Relaxed structures from a DFT study of the etch step (*O)3Si(CF3) + H2O(g) → (*O)3Si(OH) + CHF3(g) (H2O replacing CF3) on α-cristobalite SiO2(101) with 4.9 single silanols per nm²

They can include metastable forms, forms that only their symmetry keeps from distorting, and reference structures, such as a clean host or a free molecule. Many lattices were held, and may come from another functional. Learned potentials proposed many of the starting structures, and made any amorphous part.

A slab (16 H, 64 O and 32 Si atoms), relaxed in r2SCAN+rVV10 with the first 40 atoms held:
112
Lattice="12.8567 0 0 -2.0524 12.6918 0 0 0 25" pbc="T T F"
H 7.08 2.814 6
H 3.353 5.987 6
H -0.375 9.16 6
H 8.755 12.333 6
H 1.73 0.184 6.474
H 10.859 3.357 6.474
H 7.132 6.53 6.474
H 3.405 9.703 6.474
O 5.86 1.102 7.332
O 2.133 4.275 7.332
O 11.262 7.448 7.332
O 7.535 10.621 7.332
Si 6.589 2.542 7.355
Si 2.862 5.715 7.355
Si -0.866 8.888 7.355
Si 8.264 12.061 7.355
Si 2.254 0.295 7.843
O 9.267 0.518 7.774
Si 11.383 3.467 7.843
O 5.539 3.691 7.774
Si 7.656 6.64 7.843
O 1.812 6.864 7.774
Si 3.929 9.813 7.843
O 10.941 10.037 7.774
O 0 2.816 7.898
O 9.129 5.989 7.898
O 5.402 9.162 7.898
O 1.675 12.335 7.898
Si 5.232 0.017 8.345
O 2.383 1.84 8.29
Si 1.505 3.19 8.345
O 11.512 5.013 8.29
Si 10.634 6.363 8.345
O 7.785 8.186 8.29
Si 6.907 9.536 8.345
O 4.058 11.358 8.29
O 7.806 2.577 8.414
O 4.078 5.75 8.414
O 0.351 8.923 8.414
O 9.481 12.096 8.414
Si 9.105 1.719 8.854
O 10.408 2.675 8.865
Si 5.379 4.893 8.853
O 6.681 5.849 8.865
Si 1.651 8.065 8.853
O 2.954 9.021 8.866
Si 10.781 11.238 8.854
O -0.774 12.194 8.866
O 5.245 0.656 9.827
O 1.522 3.832 9.824
O 10.653 7.006 9.823
O 6.927 10.178 9.823
O 1.456 7.487 10.35
O 8.911 1.15 10.355
O 5.186 4.325 10.355
O 10.588 10.665 10.353
O 0.047 2.177 11.235
O 9.178 5.35 11.231
O 5.441 8.528 11.228
O 1.712 11.704 11.246
Si 4.562 0.423 11.266
Si 0.834 3.594 11.259
Si 9.966 6.767 11.257
Si 6.237 9.94 11.257
O 3.556 1.643 11.593
O -0.181 4.807 11.581
O 8.948 7.979 11.58
O 5.225 11.157 11.577
Si 9.368 1.366 11.896
Si 5.645 4.546 11.894
Si 1.914 7.707 11.889
Si 11.043 10.88 11.895
O 10.84 0.761 12.155
O 7.115 3.94 12.16
O 3.386 7.104 12.152
O -0.344 10.275 12.161
O 9.483 2.932 12.271
O 5.762 6.114 12.267
O 2.03 9.275 12.253
O -1.7 12.448 12.266
O 5.72 0.437 12.399
Si 12.388 1.141 12.381
O 1.989 3.619 12.392
Si 8.664 4.318 12.381
O 11.121 6.789 12.391
Si 4.932 7.494 12.377
O 7.389 9.955 12.393
Si 1.204 10.656 12.385
Si 3.317 2.762 12.743
Si -0.414 5.922 12.737
Si 8.714 9.091 12.739
Si 4.993 12.264 12.74
O 8.31 0.578 12.834
O 4.583 3.765 12.834
O 0.856 6.921 12.83
O 9.981 10.093 12.831
O -0.228 1.835 13.837
O 8.908 5.018 13.834
O 5.168 8.196 13.831
O 1.447 11.329 13.849
O -0.768 5.188 14.148
O 8.365 8.353 14.149
O 4.653 11.519 14.148
H 0.679 1.789 14.173
O 2.959 2.044 14.161
H 9.817 4.975 14.166
H 6.075 8.148 14.169
H 2.356 11.289 14.179
H -0.391 4.314 14.306
H 8.729 7.471 14.292
H 5.001 10.627 14.275
H 3.387 1.205 14.366
